Relaxed surfaces of V3MoO6 (R3)

Miller indices refer to the conventional cell with roughly a = 5.2 Å, c = 14.3 Å. A slab's termination, or an adsorbate's site, needn't be the most stable one. Unless it was free, the lattice is the bulk crystal's, which may come from another functional.

A (01-12) slab (4 Mo, 24 O and 12 V atoms), relaxed in r2SCAN+U with the first 12 atoms held:
40
Lattice="5.0983 0 0 0 11.1049 0 0 0 20.6856" pbc="T T F"
O 1.683 0.996 6.12
O 1.683 6.548 6.12
O 0.848 3.75 6.201
O 0.849 9.303 6.201
V 0.147 0.003 6.562
V 2.415 2.813 6.564
V 0.147 5.556 6.561
V 2.415 8.365 6.565
O 3.571 4.317 7.109
O 3.57 9.869 7.109
O 4.155 1.594 7.17
O 4.155 7.147 7.17
V 5.09 3.157 7.928
V 5.09 8.709 7.929
Mo 2.548 0.4 7.965
Mo 2.548 5.952 7.965
O 1.82 2.34 8.444
O 0.711 5.03 8.425
O 1.82 7.892 8.444
O 0.711 10.582 8.425
O 4.365 3.251 9.788
O 4.365 8.803 9.788
O 3.398 0.525 9.851
O 3.398 6.077 9.851
V 2.556 2.362 10.315
V 0.031 5.151 10.265
V 2.556 7.914 10.315
V 0.031 10.704 10.266
O 1.029 1.061 10.996
O 1.636 3.942 11.026
O 1.029 6.614 10.997
O 1.635 9.494 11.026
Mo 5.041 2.719 11.645
V 2.711 5.523 11.625
Mo 5.041 8.271 11.646
V 2.711 11.076 11.626
O 4.295 4.624 12.019
O 4.294 10.176 12.02
O 3.259 1.789 12.087
O 3.259 7.341 12.087

A (01-12) slab with H added as an adsorbate (1 H, 4 Mo, 24 O and 12 V atoms, net moment 1 μB), relaxed in r2SCAN+U with the first 12 atoms held:
41
Lattice="5.0983 0 0 0 11.1049 0 0 0 20.6856" pbc="T T F"
O 1.683 0.996 6.12
O 1.683 6.548 6.12
O 0.848 3.75 6.201
O 0.849 9.303 6.201
V 0.147 0.003 6.562
V 2.415 2.813 6.564
V 0.147 5.556 6.561
V 2.415 8.365 6.565
O 3.571 4.317 7.109
O 3.57 9.869 7.109
O 4.155 1.594 7.17
O 4.155 7.147 7.17
V 5.095 3.156 7.916
V 5.093 8.709 7.92
Mo 2.549 0.415 7.983
Mo 2.548 5.944 7.955
O 1.789 2.331 8.401
O 0.719 5.034 8.43
O 1.821 7.887 8.445
O 0.72 10.577 8.433
O 4.383 3.236 9.781
O 4.37 8.774 9.795
O 3.414 0.415 9.897
O 3.398 6.043 9.854
V 2.581 2.287 10.288
V 0.026 5.126 10.265
V 2.569 7.855 10.298
V 0.04 10.657 10.273
O 1.018 6.597 11.003
O 1.638 9.434 11.026
O 1.041 1.001 11.1
O 1.61 3.941 11.096
Mo 5.097 2.732 11.614
V 2.692 5.491 11.63
V 2.67 10.936 11.626
Mo 5.023 8.236 11.656
O 4.274 4.582 12.058
O 3.255 7.318 12.097
O 4.277 10.138 12.08
O 3.317 1.716 12.294
H 2.868 2.205 12.99

A (01-12) slab with H added as an adsorbate (1 H, 4 Mo, 24 O and 12 V atoms, net moment 1 μB), relaxed in r2SCAN+U with the first 12 atoms held:
41
Lattice="5.0983 0 0 0 11.1049 0 0 0 20.6856" pbc="T T F"
O 3.218 1.767 6.12
O 4.258 4.59 6.129
O 3.219 7.322 6.122
O 4.261 10.144 6.14
Mo 5.008 2.691 6.544
V 2.675 5.49 6.524
Mo 5.012 8.241 6.543
V 2.672 11.041 6.527
O 0.983 1.026 7.216
O 1.606 3.897 7.204
O 0.985 6.578 7.214
O 1.607 9.446 7.202
V 2.519 2.31 7.887
V 5.085 5.109 7.919
V 2.522 7.862 7.894
V 5.096 10.631 7.94
O 3.377 0.449 8.333
O 3.349 6.021 8.332
O 4.326 3.213 8.399
O 4.319 8.753 8.394
O 0.695 4.986 9.749
O 1.798 2.267 9.752
O 1.766 7.867 9.77
O 0.752 10.517 9.793
Mo 2.523 5.9 10.244
Mo 2.576 0.343 10.251
V 5.085 3.144 10.251
V 0.025 8.673 10.262
O 4.163 1.589 11.022
O 4.168 7.09 11.04
O 3.559 4.28 11.105
O 3.707 9.882 11.104
V 0.135 0.065 11.591
V 2.407 2.78 11.605
V 0.154 5.517 11.615
V 2.557 8.303 11.66
O 0.842 3.701 11.988
O 1.715 0.971 12.099
O 1.649 6.473 12.112
O 0.836 9.29 12.224
H 0.356 8.82 12.913

A (01-12) slab with H added as an adsorbate (1 H, 4 Mo, 24 O and 12 V atoms, net moment 1 μB), relaxed in r2SCAN+U with the first 12 atoms held:
41
Lattice="5.0983 0 0 0 11.1049 0 0 0 20.6856" pbc="T T F"
O 3.218 1.767 6.12
O 4.258 4.59 6.129
O 3.219 7.322 6.122
O 4.261 10.144 6.14
Mo 5.008 2.691 6.544
V 2.675 5.49 6.524
Mo 5.012 8.241 6.543
V 2.672 11.041 6.527
O 0.983 1.026 7.216
O 1.606 3.897 7.204
O 0.985 6.578 7.214
O 1.607 9.446 7.202
V 2.519 2.301 7.903
V 5.089 5.101 7.92
V 2.522 7.869 7.869
V 5.092 10.65 7.942
O 3.354 0.452 8.341
O 3.347 6.013 8.346
O 4.326 3.223 8.393
O 4.309 8.754 8.386
O 0.728 5.011 9.75
O 1.752 7.869 9.747
O 1.78 2.28 9.752
O 0.731 10.501 9.779
V 5.068 3.134 10.249
Mo 2.526 5.916 10.244
V 0.012 8.72 10.241
Mo 2.551 0.357 10.294
O 4.129 1.663 11.026
O 4.166 7.113 11.044
O 3.564 4.334 11.085
O 3.575 9.775 11.085
V 0.068 0.027 11.623
V 2.385 2.764 11.621
V 0.145 5.476 11.611
V 2.53 8.185 11.559
O 0.844 3.75 12.024
O 1.756 1.027 12.117
O 1.656 6.505 12.119
O 0.896 9.197 12.168
H 0.453 8.707 12.866

A (01-12) slab with H added as an adsorbate (1 H, 4 Mo, 24 O and 12 V atoms, net moment 1 μB), relaxed in r2SCAN+U with the first 12 atoms held:
41
Lattice="5.0983 0 0 0 11.1049 0 0 0 20.6856" pbc="T T F"
O 1.683 0.996 6.12
O 1.683 6.548 6.12
O 0.848 3.75 6.201
O 0.849 9.303 6.201
V 0.147 0.003 6.562
V 2.415 2.813 6.564
V 0.147 5.556 6.561
V 2.415 8.365 6.565
O 3.571 4.317 7.109
O 3.57 9.869 7.109
O 4.155 1.594 7.17
O 4.155 7.147 7.17
V 5.093 3.159 7.929
V 5.089 8.721 7.931
Mo 2.546 0.398 7.963
Mo 2.546 5.949 7.964
O 0.724 5.022 8.415
O 1.804 7.886 8.432
O 0.721 10.574 8.416
O 1.818 2.33 8.452
O 4.329 3.239 9.786
O 4.334 8.822 9.827
O 3.407 0.469 9.862
O 3.412 6.046 9.865
V 2.53 2.343 10.343
V 5.094 5.107 10.256
V 2.52 7.892 10.311
V 5.077 10.687 10.254
O 0.923 1.091 10.985
O 1.618 3.954 10.995
O 1.006 6.601 10.985
O 1.582 9.434 11.035
V 2.536 0.011 11.631
Mo 5.028 8.196 11.645
Mo 5.001 2.779 11.659
V 2.701 5.521 11.652
O 3.259 1.85 12.116
O 4.269 4.652 12.104
O 3.243 7.317 12.134
O 4.281 10.165 12.229
H 4.756 10.65 12.91

A (01-12) slab with H added as an adsorbate (1 H, 4 Mo, 24 O and 12 V atoms, net moment 1 μB), relaxed in r2SCAN+U with the first 12 atoms held:
41
Lattice="5.0983 0 0 0 11.1049 0 0 0 20.6856" pbc="T T F"
O 1.683 0.996 6.12
O 1.683 6.548 6.12
O 0.848 3.75 6.201
O 0.849 9.303 6.201
V 0.147 0.003 6.562
V 2.415 2.813 6.564
V 0.147 5.556 6.561
V 2.415 8.365 6.565
O 3.571 4.317 7.109
O 3.57 9.869 7.109
O 4.155 1.594 7.17
O 4.155 7.147 7.17
V 5.094 3.154 7.915
V 5.096 8.712 7.925
Mo 2.542 0.411 7.969
Mo 2.551 5.949 7.965
O 1.793 2.338 8.391
O 0.719 10.564 8.421
O 0.709 5.049 8.454
O 1.828 7.892 8.452
O 4.44 3.251 9.792
O 4.39 8.749 9.803
O 3.415 0.362 9.851
O 3.386 6.051 9.887
V 2.64 2.214 10.251
V 5.087 5.132 10.282
V 2.562 7.913 10.297
V 0.06 10.664 10.269
O 1.015 1.027 11.024
O 1.034 6.567 11.031
O 1.66 9.464 11.044
O 1.723 3.822 11.401
Mo 4.936 2.63 11.677
V 2.741 5.633 11.714
Mo 5.071 8.276 11.671
V 2.716 11.058 11.662
O 4.253 4.59 12.04
H 2.213 3.321 12.101
O 3.276 7.386 12.137
O 4.31 10.154 12.053
O 3.214 1.752 12.239

A (01-12) slab with H added as an adsorbate (1 H, 4 Mo, 24 O and 12 V atoms, net moment 1 μB), relaxed in r2SCAN+U with the first 12 atoms held:
41
Lattice="5.0983 0 0 0 11.1049 0 0 0 20.6856" pbc="T T F"
O 3.218 1.767 6.12
O 4.258 4.59 6.129
O 3.219 7.322 6.122
O 4.261 10.144 6.14
Mo 5.008 2.691 6.544
V 2.675 5.49 6.524
Mo 5.012 8.241 6.543
V 2.672 11.041 6.527
O 0.983 1.026 7.216
O 1.606 3.897 7.204
O 0.985 6.578 7.214
O 1.607 9.446 7.202
V 2.524 2.328 7.873
V 5.09 5.102 7.932
V 2.517 7.855 7.902
V 5.095 10.653 7.922
O 3.359 0.469 8.317
O 3.345 6.013 8.335
O 4.329 3.202 8.394
O 4.324 8.765 8.419
O 0.686 4.967 9.748
O 1.823 2.283 9.755
O 1.75 7.825 9.768
O 0.708 10.538 9.755
Mo 2.545 0.395 10.2
Mo 2.513 5.871 10.243
V 5.091 3.113 10.27
V 5.07 8.659 10.298
O 4.204 1.497 11.012
O 3.521 4.215 11.063
O 4.08 7.197 11.077
O 3.485 9.887 11.274
V 0.31 0.044 11.603
V 2.41 2.788 11.638
V 5.088 5.47 11.603
V 2.285 8.128 11.683
O 0.823 3.621 11.993
O 0.825 9.303 12.038
O 1.821 0.909 12.141
O 1.666 6.466 12.126
H 3.292 10.174 12.181

A (01-12) slab with H added as an adsorbate (1 H, 4 Mo, 24 O and 12 V atoms, net moment 1 μB), relaxed in r2SCAN+U with the first 12 atoms held:
41
Lattice="5.0983 0 0 0 11.1049 0 0 0 20.6856" pbc="T T F"
O 3.218 1.767 6.12
O 4.258 4.59 6.129
O 3.219 7.322 6.122
O 4.261 10.144 6.14
Mo 5.008 2.691 6.544
V 2.675 5.49 6.524
Mo 5.012 8.241 6.543
V 2.672 11.041 6.527
O 0.983 1.026 7.216
O 1.606 3.897 7.204
O 0.985 6.578 7.214
O 1.607 9.446 7.202
V 2.52 2.321 7.871
V 5.089 5.106 7.922
V 2.528 7.863 7.901
V 5.092 10.649 7.935
O 3.348 0.465 8.328
O 3.357 6.021 8.319
O 4.321 3.207 8.394
O 4.342 8.753 8.43
O 1.793 2.297 9.739
O 0.682 4.964 9.749
O 1.809 7.837 9.764
O 0.662 10.53 9.776
Mo 2.495 0.399 10.212
Mo 2.52 5.873 10.222
V 5.061 3.108 10.258
V 0.033 8.588 10.309
O 4.134 1.552 11.028
O 4.153 7.054 11.031
O 3.548 4.254 11.1
V 2.413 2.793 11.611
V 0.134 5.494 11.612
O 3.413 10.1 11.588
V 0.196 11.097 11.646
V 2.436 8.247 11.703
O 0.813 3.66 11.984
O 0.717 9.283 12.007
O 1.731 0.951 12.113
O 1.652 6.387 12.089
H 2.92 10.555 12.305

A (01-12) slab with H added as an adsorbate (1 H, 4 Mo, 24 O and 12 V atoms, net moment 1 μB), relaxed in r2SCAN+U with the first 12 atoms held:
41
Lattice="5.0983 0 0 0 11.1049 0 0 0 20.6856" pbc="T T F"
O 3.218 1.767 6.12
O 4.258 4.59 6.129
O 3.219 7.322 6.122
O 4.261 10.144 6.14
Mo 5.008 2.691 6.544
V 2.675 5.49 6.524
Mo 5.012 8.241 6.543
V 2.672 11.041 6.527
O 0.983 1.026 7.216
O 1.606 3.897 7.204
O 0.985 6.578 7.214
O 1.607 9.446 7.202
V 2.522 2.313 7.88
V 5.09 5.1 7.918
V 2.525 7.867 7.895
V 5.096 10.653 7.939
O 3.349 0.464 8.323
O 3.357 6.02 8.321
O 4.32 3.218 8.386
O 4.334 8.748 8.429
O 1.796 2.296 9.747
O 0.699 4.988 9.75
O 1.793 7.829 9.787
O 0.687 10.5 9.767
Mo 2.516 0.401 10.235
V 5.064 3.11 10.248
Mo 2.532 5.862 10.208
V 0.023 8.654 10.309
O 4.149 1.618 11.016
O 4.127 7.102 11.047
O 3.568 4.281 11.093
O 3.425 9.892 11.424
V 0.167 0.002 11.64
V 2.395 2.771 11.639
V 0.093 5.462 11.603
V 2.332 8.125 11.714
O 0.832 3.715 12.015
O 0.851 9.17 12.025
O 1.842 0.97 12.129
O 1.666 6.399 12.109
H 3.032 10.324 12.21

A (01-12) slab with H added as an adsorbate (1 H, 4 Mo, 24 O and 12 V atoms, net moment 1 μB), relaxed in r2SCAN+U with the first 12 atoms held:
41
Lattice="5.0983 0 0 0 11.1049 0 0 0 20.6856" pbc="T T F"
O 3.218 1.767 6.12
O 4.258 4.59 6.129
O 3.219 7.322 6.122
O 4.261 10.144 6.14
Mo 5.008 2.691 6.544
V 2.675 5.49 6.524
Mo 5.012 8.241 6.543
V 2.672 11.041 6.527
O 0.983 1.026 7.216
O 1.606 3.897 7.204
O 0.985 6.578 7.214
O 1.607 9.446 7.202
V 2.521 2.315 7.892
V 5.088 5.105 7.929
V 2.527 7.859 7.873
V 5.089 10.646 7.933
O 3.36 0.456 8.336
O 3.339 6.007 8.349
O 4.331 3.212 8.403
O 4.307 8.766 8.379
O 0.715 4.998 9.749
O 1.784 7.887 9.74
O 1.793 2.273 9.757
O 0.712 10.542 9.794
V 0.006 8.69 10.236
Mo 2.543 0.349 10.251
V 5.084 3.153 10.272
Mo 2.521 5.926 10.28
O 4.145 1.57 11.032
O 4.143 7.155 11.037
O 3.526 4.272 11.09
O 3.616 9.866 11.176
V 2.535 8.225 11.537
V 0.109 0.056 11.595
V 2.39 2.779 11.621
V 0.081 5.518 11.61
O 0.837 3.686 12
O 1.669 0.949 12.098
O 1.687 6.571 12.119
O 0.884 9.268 12.16
H 0.442 8.789 12.868

A (01-12) slab with H added as an adsorbate (1 H, 4 Mo, 24 O and 12 V atoms, net moment 1 μB), relaxed in r2SCAN+U with the first 12 atoms held:
41
Lattice="5.0983 0 0 0 11.1049 0 0 0 20.6856" pbc="T T F"
O 3.218 1.767 6.12
O 4.258 4.59 6.129
O 3.219 7.322 6.122
O 4.261 10.144 6.14
Mo 5.008 2.691 6.544
V 2.675 5.49 6.524
Mo 5.012 8.241 6.543
V 2.672 11.041 6.527
O 0.983 1.026 7.216
O 1.606 3.897 7.204
O 0.985 6.578 7.214
O 1.607 9.446 7.202
V 2.521 2.31 7.887
V 5.09 5.107 7.918
V 2.531 7.869 7.875
V 5.088 10.639 7.941
O 3.357 0.461 8.34
O 3.345 6.004 8.346
O 4.332 3.209 8.408
O 4.302 8.771 8.37
O 1.819 7.871 9.744
O 1.795 2.286 9.757
O 0.708 4.995 9.753
O 0.716 10.576 9.791
Mo 2.542 0.359 10.256
V 5.079 3.143 10.262
Mo 2.518 5.917 10.26
V 0.007 8.695 10.258
O 4.143 1.584 11.05
O 3.541 4.282 11.107
O 4.132 7.083 11.088
O 3.595 9.876 11.228
V 2.555 8.231 11.531
V 0.103 0.045 11.594
V 2.39 2.78 11.617
V 0.113 5.52 11.607
O 0.839 3.719 11.999
O 1.652 0.974 12.096
O 1.644 6.549 12.104
O 0.903 9.279 12.17
H 0.485 8.822 12.907

A (01-12) slab with H added as an adsorbate (1 H, 4 Mo, 24 O and 12 V atoms, net moment 1 μB), relaxed in r2SCAN+U with the first 12 atoms held:
41
Lattice="5.0983 0 0 0 11.1049 0 0 0 20.6856" pbc="T T F"
O 3.218 1.767 6.12
O 4.258 4.59 6.129
O 3.219 7.322 6.122
O 4.261 10.144 6.14
Mo 5.008 2.691 6.544
V 2.675 5.49 6.524
Mo 5.012 8.241 6.543
V 2.672 11.041 6.527
O 0.983 1.026 7.216
O 1.606 3.897 7.204
O 0.985 6.578 7.214
O 1.607 9.446 7.202
V 2.513 2.311 7.889
V 5.091 5.107 7.916
V 2.523 7.871 7.892
V 5.095 10.65 7.936
O 3.341 0.463 8.344
O 3.359 6.02 8.318
O 4.319 3.21 8.399
O 4.334 8.756 8.404
O 0.707 4.983 9.739
O 1.784 7.828 9.749
O 0.704 10.529 9.749
O 1.777 2.27 9.778
Mo 2.536 0.345 10.236
Mo 2.529 5.911 10.21
V 5.067 3.131 10.261
V 5.072 8.664 10.288
O 4.143 7.085 11.027
O 4.092 1.643 11.071
O 3.572 4.316 11.097
O 3.485 9.772 11.079
V 2.461 2.862 11.569
V 0.156 5.535 11.592
V 2.368 8.283 11.63
V 5.053 11.003 11.576
O 0.853 3.724 11.99
O 0.825 9.208 12.02
O 1.681 6.47 12.088
O 1.694 0.957 12.198
H 2.13 0.506 12.927

A (01-12) slab (4 Mo, 24 O and 12 V atoms), relaxed in r2SCAN+U with the first 12 atoms held:
40
Lattice="5.0983 0 0 0 11.1049 0 0 0 20.6856" pbc="T T F"
O 3.218 1.767 6.12
O 4.258 4.59 6.129
O 3.219 7.322 6.122
O 4.261 10.144 6.14
Mo 5.008 2.691 6.544
V 2.675 5.49 6.524
Mo 5.012 8.241 6.543
V 2.672 11.041 6.527
O 0.983 1.026 7.216
O 1.606 3.897 7.204
O 0.985 6.578 7.214
O 1.607 9.446 7.202
V 2.519 2.314 7.892
V 5.088 5.105 7.921
V 2.521 7.865 7.893
V 5.089 10.658 7.923
O 3.351 0.464 8.329
O 3.352 6.015 8.327
O 4.328 3.208 8.404
O 4.331 8.758 8.405
O 1.781 2.285 9.75
O 0.682 4.985 9.753
O 1.782 7.837 9.751
O 0.682 10.536 9.755
Mo 2.514 0.347 10.23
Mo 2.515 5.899 10.229
V 5.059 3.118 10.274
V 5.059 8.67 10.276
O 4.116 1.555 11.04
O 4.116 7.107 11.041
O 3.542 4.275 11.117
O 3.542 9.827 11.117
V 2.39 2.763 11.61
V 0.119 5.526 11.601
V 2.389 8.315 11.612
V 0.118 11.079 11.602
O 0.826 3.718 11.982
O 0.826 9.271 11.984
O 1.638 0.959 12.071
O 1.639 6.511 12.07
